Relaxed structures: amorphous Ti50La26Ge24 oxide

A learned potential made each cell by melting and quenching, and DFT then relaxed it at 0 K.

A cell of the glass, with its volume free (Ge8La10O67Ti18), relaxed in r2SCAN+rVV10:
103
Lattice="10.9774 0 0 0 10.9774 0 0 0 10.9774" pbc="T T T"
O 10.573 2.804 0.029
O 0.793 7.629 0.048
O 7.389 4.188 0.133
O 9.806 0.11 0.252
O 3.915 2.404 0.339
Ge 6.322 7.553 0.333
O 6.394 1.003 0.478
La 2.881 8.708 0.711
O 4.321 10.707 0.799
La 3.999 4.805 0.91
O 7.842 7.049 1.084
La 1.888 1.405 1.162
Ge 8.075 5.286 1.327
O 9.847 5.437 1.311
O 5.138 7.99 1.555
La 10.346 7.787 1.84
Ge 9.282 0.099 1.931
Ti 5.129 1.468 1.87
O 8.125 9.671 2.041
O 8.771 1.741 2.163
O 5.754 5.647 2.298
O 5.513 3.17 2.375
O 2.052 3.853 2.431
O 1.558 8.38 2.673
O 3.57 1.08 2.778
La 10.402 3.665 2.801
O 0.489 1.598 2.992
O 7.96 4.646 2.973
O 3.32 6.181 2.998
O 10.424 10.241 3.01
Ti 5.01 7.12 3.346
O 6.095 0.679 3.363
Ti 6.123 4.359 3.685
Ge 7.834 9.248 3.737
O 0.179 6.561 3.77
Ti 2.107 7.325 4.048
Ti 2.678 4.227 4.127
O 6.191 8.75 4.12
O 8.712 7.751 4.166
O 3.747 8.276 4.182
Ti 0.211 0.439 4.331
La 4.222 10.574 4.502
O 4.389 3.94 4.623
O 5.762 6.085 4.727
O 8.217 10.656 4.73
O 7.158 3.06 4.834
O 1.897 10.811 4.784
Ti 6.998 1.237 4.867
O 9.988 4.507 4.942
Ti 9.796 6.319 4.984
O 1.733 2.982 5.177
O 2.284 5.677 5.255
O 10.251 1.516 5.571
O 1.715 8.23 5.88
O 10.805 10.027 5.866
O 5.605 0.969 6.031
La 6.778 7.591 6.338
O 8.404 5.89 6.398
Ge 1.598 10.055 6.496
O 10.463 6.971 6.573
O 7.972 1.202 6.704
La 8.765 3.478 6.654
Ti 9.52 0.001 6.764
O 3.402 10.042 6.82
Ti 1.49 2.466 6.883
La 3.968 5.252 6.972
O 1.504 0.748 7.22
O 4.614 7.526 7.233
O 8.549 9.456 7.214
Ti 1.003 7.517 7.447
O 6.209 5.293 7.609
O 3.041 3.088 7.659
O 6.035 9.782 7.65
Ti 6.425 1.011 7.837
Ge 4.414 9.115 7.926
O 0.114 3.339 7.982
Ti 9.206 6.304 8.139
O 0.966 9.223 8.188
O 2.282 6.517 8.292
O 10.103 0.397 8.488
O 6.859 2.696 8.521
O 7.842 7.418 8.605
O 8.6 4.737 8.788
O 10.892 6.491 8.928
O 4.809 0.984 9.043
Ti 8.029 9.292 8.977
O 7.395 0.16 9.215
Ti 6.492 4.71 9.236
Ti 3.741 2.457 9.41
O 4.684 4.059 9.445
O 4.099 9.341 9.615
O 1.899 2.058 9.742
Ge 0.604 3.29 9.692
Ti 10.9 10.223 9.762
O 9.566 8.96 9.869
Ge 1.498 6.37 9.983
O 1.561 4.626 10.304
O 5.875 6.212 10.292
Ti 5.473 10.674 10.437
O 6.652 9.076 10.469
La 8.346 2.03 10.556
O 3.103 6.591 10.794
O 1.329 10.407 10.864

A cell of the glass, with its volume free (Ge9La8O64Ti17), relaxed in r2SCAN+rVV10:
98
Lattice="10.9895 0 0 0 10.9895 0 0 0 10.9895" pbc="T T T"
O 1.874 10.356 0.032
La 7.27 6.374 0.062
La 4.438 9.28 0.149
O 10.057 10.792 0.142
O 10.066 3.999 0.319
Ge 0.298 9.603 0.292
O 2.69 7.558 0.457
O 5.021 2.856 0.608
Ge 3.701 1.703 1.008
O 8.371 8.456 1.162
Ge 6.641 3.106 1.319
Ti 7.457 10.047 1.379
O 5.445 7.132 1.464
O 7.09 4.723 1.617
O 4.355 0.252 1.694
O 9.313 6.187 1.822
O 0.102 8.654 1.792
O 2.415 2.373 1.903
Ge 10.074 4.6 2.029
O 5.986 9.437 2.258
O 8.218 0.354 2.428
Ti 9.56 7.918 2.521
O 0.681 4.843 2.616
La 1.897 7.114 2.691
O 6.583 2.372 2.926
O 9.252 3.311 2.859
Ti 5.607 7.637 3.145
O 2.367 9.791 3.283
O 2.973 5.379 3.72
O 3.949 7.769 3.734
O 10.735 10.887 3.683
O 8.704 9.03 3.758
La 4.49 10.691 3.941
La 2.028 3.211 3.97
O 10.631 7.138 3.976
Ti 8.989 10.9 3.98
Ti 7.87 3.044 4.058
O 5.764 6.06 4.273
Ge 1.192 10.238 4.451
O 4.024 1.991 4.639
O 6.116 8.962 4.697
O 8.541 1.63 4.928
Ti 3.968 6.031 5.084
O 7.969 6.944 5.073
O 8.589 4.521 5.151
O 1.614 0.728 5.309
O 6.323 3.619 5.359
Ti 9.802 6.653 5.519
O 1.035 8.967 5.64
Ti 6.905 5.454 5.683
Ti 7.554 8.737 5.679
O 3.555 4.266 5.822
O 8.351 10.426 5.782
Ge 4.806 2.855 5.986
O 2.851 6.942 6.182
O 3.695 9.745 6.266
O 10.669 5.303 6.375
O 1.144 2.932 6.488
O 5.547 1.164 6.584
O 5.442 5.911 6.791
O 9.637 7.926 6.8
Ti 8.484 0.968 6.908
Ti 1.119 1.26 7.014
Ti 9.131 4.223 7.086
Ti 2.146 8.638 7.095
O 10.228 0.978 7.267
O 6.838 8.808 7.318
Ge 4.366 10.984 7.278
O 8.113 2.732 7.431
La 1.781 4.972 7.447
O 7.98 5.492 7.36
O 3.062 1.132 7.74
O 4.838 3.41 7.788
O 1.031 7.355 7.971
O 1.451 10.256 7.976
Ge 5.054 5.142 8.362
O 7.797 0.429 8.523
O 10.254 3.869 8.639
Ti 10.102 7.891 8.669
O 5.181 10.535 8.769
O 3.522 5.806 8.908
O 3.134 8.531 8.94
Ti 6.991 9.503 8.997
O 0.926 1.579 9.203
O 8.834 8.982 9.185
Ti 2.135 0.347 9.412
La 5.892 1.912 9.365
O 6.203 4.836 9.595
O 9.481 6.363 9.604
Ti 2.224 7.213 9.751
La 9.58 1.651 9.94
Ge 10.548 5.004 9.949
O 1.215 5.451 9.895
O 6.181 8.19 9.907
O 0.389 8.295 10.09
O 3.621 1.192 10.283
O 6.74 10.583 10.825
O 7.583 2.381 10.986

A cell of the glass, with its volume free (Ge8La10O67Ti18), relaxed in r2SCAN+rVV10:
103
Lattice="11.0709 0 0 0 11.0709 0 0 0 11.0709" pbc="T T T"
O 5.629 9.78 0.222
O 0.929 10.829 0.303
Ge 2.467 0.541 0.394
Ti 10.139 5.883 0.518
Ti 0.38 8.974 0.519
O 4.489 6.756 0.926
Ti 4.204 8.742 0.948
O 0.26 7.095 0.961
Ti 5.625 0.407 1.12
O 3.666 10.702 1.293
O 7.376 0.256 1.434
O 2.736 1.965 1.448
La 6.711 5.704 1.351
O 2.279 8.594 1.36
O 9.942 9.371 1.364
O 0.118 4.646 1.592
Ti 1.218 3.154 1.683
O 7.23 8.046 1.798
La 9.83 0.574 1.869
O 8.962 5.476 2.06
La 2.311 6.312 2.227
O 8.505 2.805 2.28
O 5.012 4.151 2.574
O 5.172 1.412 2.742
O 4.692 8.737 2.677
O 2.389 3.996 2.779
O 0.044 2.464 2.873
Ti 9.704 3.939 2.86
Ti 3.832 2.674 2.995
O 0.765 10.967 3.031
Ti 6.75 8.246 3.503
O 6.357 6.33 3.633
La 2.562 9.749 3.659
O 1.216 7.603 3.87
O 2.653 1.394 4.142
La 7.314 1.9 4.129
O 6.841 10.211 4.149
Ti 5.215 4.923 4.279
O 9.652 0.741 4.386
Ti 0.505 1.01 4.499
O 3.703 6.147 4.468
O 8.233 7.923 4.631
O 9.391 3.916 4.657
O 4.17 3.229 4.843
O 6.734 4.054 4.853
O 5.523 8.322 5.122
O 3.935 10.517 5.468
Ti 3.837 1.308 5.596
Ge 1.138 7.166 5.553
La 9.321 9.813 5.649
Ti 5.8 10.141 5.631
O 5.734 1.129 5.745
La 7.985 5.798 5.665
O 0.934 10.83 5.668
Ge 4.41 7.232 5.945
O 0.346 2.343 5.966
O 1.002 5.536 6.154
O 2.674 7.815 6.189
O 5.274 5.69 6.27
O 11.007 8.213 6.279
O 8.159 2.028 6.483
Ti 9.796 2.964 6.47
La 3.064 4.357 6.797
O 7.216 10.379 6.814
O 3.052 1.873 7.093
O 9.694 4.66 7.149
Ti 6.841 1.016 7.532
O 4.596 8.311 7.462
O 10.202 10.138 7.801
La 0.968 0.676 7.958
O 9.614 7.117 8.047
O 7.371 5.553 8.149
O 5.193 0.452 8.216
O 5.917 2.901 8.207
Ti 11.03 5.566 8.157
Ge 0.004 8.611 8.209
O 10.118 2.227 8.257
O 1.235 4.158 8.35
Ti 2.999 8.08 8.298
O 1.711 9.474 8.317
O 3.47 6.121 8.438
O 1.064 7.093 8.399
Ge 8.172 6.898 9.04
O 7.778 0.839 9.089
Ge 6.682 4.199 9.082
O 7.241 8.32 9.092
Ti 4.454 1.729 9.235
O 3.571 3.463 9.254
Ge 8.964 2.057 9.585
O 2.846 0.857 9.776
Ge 1.999 3.906 9.912
O 10.613 5.259 9.924
O 8.048 3.544 10.002
O 10.619 8.745 9.991
O 3.624 8.017 10.067
O 5.69 5.141 10.213
Ti 4.02 6.144 10.191
O 5.298 1.606 10.841
O 8.465 6.559 10.766
O 9.773 1.323 10.871
O 1.051 2.829 10.865
O 2.514 5.271 10.938
La 7.962 9.454 10.91

A cell of the glass, with its volume free (Ge9La8O64Ti17), relaxed in r2SCAN+rVV10:
98
Lattice="11.0332 0 0 0 11.0332 0 0 0 11.0332" pbc="T T T"
Ge 5.559 4.066 0.021
Ti 2.988 5.982 0.048
O 5.751 0.514 0.135
Ti 1.973 2.528 0.188
O 1.667 9.173 0.422
O 3.311 1.444 0.746
La 5.566 9.174 0.683
O 0.424 1.58 0.799
O 4.257 4.895 0.802
O 7.726 8.066 0.754
O 6.75 3.308 0.942
O 10.733 5.977 0.897
O 8.272 10.638 1.132
Ti 0.428 7.76 1.289
O 2.198 6.616 1.544
O 10.644 9.711 1.825
O 9.584 3.762 1.909
La 7.325 1.594 2.148
O 1.781 3.162 2.103
Ti 8.673 9.216 2.09
O 3.798 9.359 2.305
La 1.947 10.781 2.324
Ti 10.781 2.564 2.438
Ti 9.703 5.6 2.401
O 5.042 7.022 2.479
O 9.926 7.594 2.495
Ti 3.324 7.681 2.796
O 7.901 5.984 2.941
O 1.372 8.344 2.945
O 9.676 1.303 2.965
O 6.892 8.835 2.972
O 4.827 3.2 3.063
Ge 3.068 2.959 3.275
O 11.013 5.377 3.617
Ti 6.547 6.961 3.563
O 2.987 1.333 3.895
Ti 10.826 8.896 3.858
O 9.068 9.674 3.946
O 6.293 0.427 3.969
O 7.415 3.28 4.334
O 0.675 10.419 4.32
O 0.23 2.814 4.379
Ge 5.748 3.879 4.389
O 2.684 4.264 4.396
O 3.293 7.552 4.591
Ge 0.949 4.395 4.696
Ti 6.717 9.837 4.665
O 5.625 5.575 4.754
O 10.512 7.588 5.159
La 9.934 0.635 5.288
O 6.826 7.712 5.309
O 4.947 9.621 5.302
La 4.39 0.823 5.748
O 5.533 2.942 5.924
Ge 3.553 8.583 5.989
O 7.731 10.399 6.048
O 0.955 5.249 6.228
Ti 7.542 3.336 6.326
Ge 0.504 6.94 6.422
O 2.868 10.182 6.51
O 7.821 5.029 6.612
O 9.151 2.457 6.653
Ti 5.748 6.462 6.676
O 1.777 8.125 6.697
O 10.554 9.843 6.735
La 8.654 8.395 6.936
O 1.025 0.871 6.983
O 4.455 7.647 7.148
O 3.114 2.895 7.185
Ge 1.197 10.032 7.191
O 5.097 4.987 7.546
O 10.499 6.952 7.798
Ge 1.755 2.139 7.959
Ti 4.908 3.149 8.018
O 6.952 6.909 7.96
O 6.847 3.173 8.075
O 4.848 1.197 8.202
O 0.38 3.236 8.237
Ge 9.734 2.572 8.335
Ti 7.496 5.142 8.661
O 1.323 9.733 8.918
O 9.677 1.064 9.081
O 9.063 3.971 9.085
O 8.518 9.24 9.182
O 2.183 1.541 9.553
La 11.019 5.448 9.552
O 8.731 6.213 9.614
O 1.869 6.917 9.783
O 4.652 3.025 9.889
O 6.319 5.225 10.003
Ti 2.584 8.704 9.998
O 3.896 10.105 10.017
Ti 4.397 0.871 10.091
Ti 8.695 7.873 10.274
La 10.517 10.599 10.462
O 1.932 4.297 10.595
O 10.422 8.183 10.737
O 4.008 7.59 10.783

A cell of the glass, with its volume free (Ge8La10O67Ti18), relaxed in r2SCAN+rVV10:
103
Lattice="11.0289 0 0 0 11.0289 0 0 0 11.0289" pbc="T T T"
Ti 4.834 10.272 0.182
La 10.394 5.552 0.309
O 0.761 3.574 0.466
O 2.056 8.033 0.607
O 4.441 1.123 0.736
Ti 9.112 1.052 0.657
Ge 0.533 8.84 0.936
O 6.42 10.275 0.899
O 7.885 7.891 1.057
La 1.95 0.942 1.358
O 7.775 2.029 1.559
O 3.635 9.955 1.712
O 9.035 10.636 1.673
O 10.661 7.546 1.775
La 3.881 4.768 1.948
Ti 6.153 1.234 1.976
O 0.812 10.107 2.079
Ti 7.634 9.337 2.186
O 10.598 1.825 2.31
O 9.759 4.473 2.358
O 1.238 5.412 2.351
O 2.333 2.921 2.525
Ti 0.256 3.508 2.562
O 4.289 7.161 2.587
O 5.482 2.701 2.673
O 6.104 5.406 2.651
Ge 3.439 8.652 2.887
Ge 0.572 6.83 3.14
O 6.773 0.119 3.235
O 6.293 8.629 3.23
La 7.631 3.776 3.368
O 1.935 7.928 3.546
O 8.844 9.008 3.622
Ti 5.979 6.899 3.673
O 1.737 0.874 3.949
La 10.439 10.856 3.872
O 3.481 4.347 4.325
Ti 2.428 2.697 4.414
O 0.644 3.375 4.392
O 3.802 9.596 4.411
O 7.766 6.47 4.577
O 10.782 6.961 4.649
O 3.868 1.494 5.111
O 7.06 2.022 5.166
Ti 2.624 10.821 5.188
O 5.042 6.748 5.256
Ti 8.685 8.154 5.285
O 6.327 4.542 5.411
O 1.21 9.836 5.454
La 6.121 10.734 5.458
O 8.805 4.117 5.635
Ti 4.429 4.989 5.714
O 9.942 1.2 5.844
O 7.145 8.641 5.935
O 9.696 9.556 6.001
Ge 7.887 5.51 6.135
La 1.66 7.566 6.121
O 2.238 2.972 6.412
Ti 6.646 2.946 6.58
La 10.73 3.347 6.624
O 9.014 6.805 6.839
O 3.362 5.867 6.912
Ti 3.722 1.966 6.995
O 4.734 3.638 7.015
Ge 9.449 10.989 6.973
O 2.95 0.165 7.076
O 0.566 5.698 7.184
O 5.645 1.41 7.255
O 4.984 9.606 7.32
O 7.771 10.965 7.476
O 7.092 5.084 7.745
La 5.351 7.394 7.804
O 7.965 2.54 7.96
O 0.17 8.36 8.014
O 2.935 8.311 8.081
Ti 10.36 6.595 8.191
O 10.522 0.102 8.339
Ti 3.697 10.066 8.466
La 2.553 4.541 8.745
O 9.587 4.849 8.66
Ti 6.978 1.005 8.843
O 0.676 2.995 8.753
O 3.399 2.145 8.861
Ge 0.34 9.796 9.078
Ti 8.016 4.113 9.251
O 6.764 7.974 9.392
O 5.19 0.234 9.536
O 1.962 10.249 9.549
O 1.146 6.355 9.692
O 6.336 2.722 9.792
O 3.851 6.338 9.759
O 9.493 7.177 9.846
Ti 2.629 7.579 9.884
O 4.188 8.983 10.095
O 8.104 0.608 10.182
Ti 4.626 2.277 10.219
Ge 10.948 2.629 10.234
O 9.252 3.092 10.494
Ge 7.828 7.216 10.46
O 7.689 5.409 10.589
O 10.611 9.363 10.61
O 10.949 1.01 10.891
O 3.852 3.741 10.866

A cell of the glass, with its volume free (Ge9La8O64Ti17), relaxed in r2SCAN+rVV10:
98
Lattice="10.8681 0 0 0 10.8681 0 0 0 10.8681" pbc="T T T"
Ti 0.136 8.97 0.029
Ti 7.812 9.511 0.011
O 7.599 5.56 0.094
O 4.914 4.975 0.183
O 5.699 2.067 0.284
O 7.931 2.923 0.325
O 8.352 0.469 0.462
Ti 1.072 6.052 0.528
O 0.557 10.563 0.633
Ti 6.5 4.233 0.702
O 9.218 8.454 0.872
La 3.457 8.62 0.949
Ge 4.348 1.14 0.95
O 10.224 5.642 1.173
Ti 8.707 6.652 1.19
O 1.116 7.816 1.156
O 10.403 2.198 1.267
O 6.599 9.283 1.279
O 3.108 2.267 1.404
Ti 8.835 1.9 1.857
O 1.958 5.439 2.03
O 4.609 0.048 2.26
Ti 2.774 3.811 2.416
O 6.532 4.304 2.451
O 2.313 9.729 2.75
O 9.545 0.286 2.843
La 0.971 0.765 2.894
O 8.409 6.495 2.856
O 6.95 0.669 2.99
Ge 5.956 9.862 2.985
O 4.666 8.52 3.079
O 1.461 3.187 3.347
O 8.969 2.951 3.437
La 10.641 5.054 3.529
O 4.082 4.167 3.623
O 7.508 9.147 3.837
Ge 8.227 10.768 3.891
Ge 5.74 4.498 4.024
Ge 3.509 9.799 4.063
O 2.734 0.594 4.581
O 10.529 7.143 4.606
O 6.058 6.052 4.724
O 5.165 10.215 4.768
O 6.519 3.221 4.961
Ge 8.258 3.396 4.996
O 10.739 1.338 5.145
O 8.747 5.048 5.111
O 0.287 9.66 5.051
La 8.214 7.244 5.22
O 2.788 8.675 5.248
O 2.056 6.244 5.301
Ti 1.002 7.964 5.471
O 8.313 0.311 5.59
O 0.39 4.055 5.648
La 4.394 7.111 5.96
Ge 3.075 1.196 6.159
O 4.705 1.848 6.237
Ti 10.124 10.608 6.17
Ti 2.065 4.716 6.252
O 3.968 4.611 6.375
Ti 10.855 2.481 6.532
O 8.934 2.814 6.505
O 2.097 2.581 6.761
O 9.117 9.086 6.898
La 6.304 0.194 7.113
O 0.586 7.942 7.29
O 5.963 8.669 7.315
O 3.005 10.729 7.317
O 10.82 0.654 7.534
Ti 4.671 3.286 7.569
O 8.823 6.518 7.66
O 6.328 3.537 7.919
O 1.495 5.2 7.881
O 3.374 7.088 8.022
Ti 9.59 8.001 8.319
O 10.693 3.191 8.443
O 5.831 6.073 8.396
La 8.447 4.288 8.46
O 4.498 1.564 8.696
O 8.068 1.758 8.813
Ti 1.773 7.522 8.757
Ge 6.165 7.769 8.822
O 3.591 4.133 8.954
Ti 3.106 0.528 9.057
Ti 1.625 3.67 9.051
O 1.874 1.771 9.466
O 7.764 8.106 9.5
O 9.791 9.619 9.54
Ti 4.263 5.853 9.553
O 1.863 9.106 9.627
O 6.635 10.586 9.617
O 0.036 7.141 9.689
La 10.378 1.116 9.816
O 4.984 7.748 10.127
Ge 7.146 1.366 10.251
O 2.632 6.537 10.33
O 1.185 4.288 10.593
O 3.747 10.775 10.704
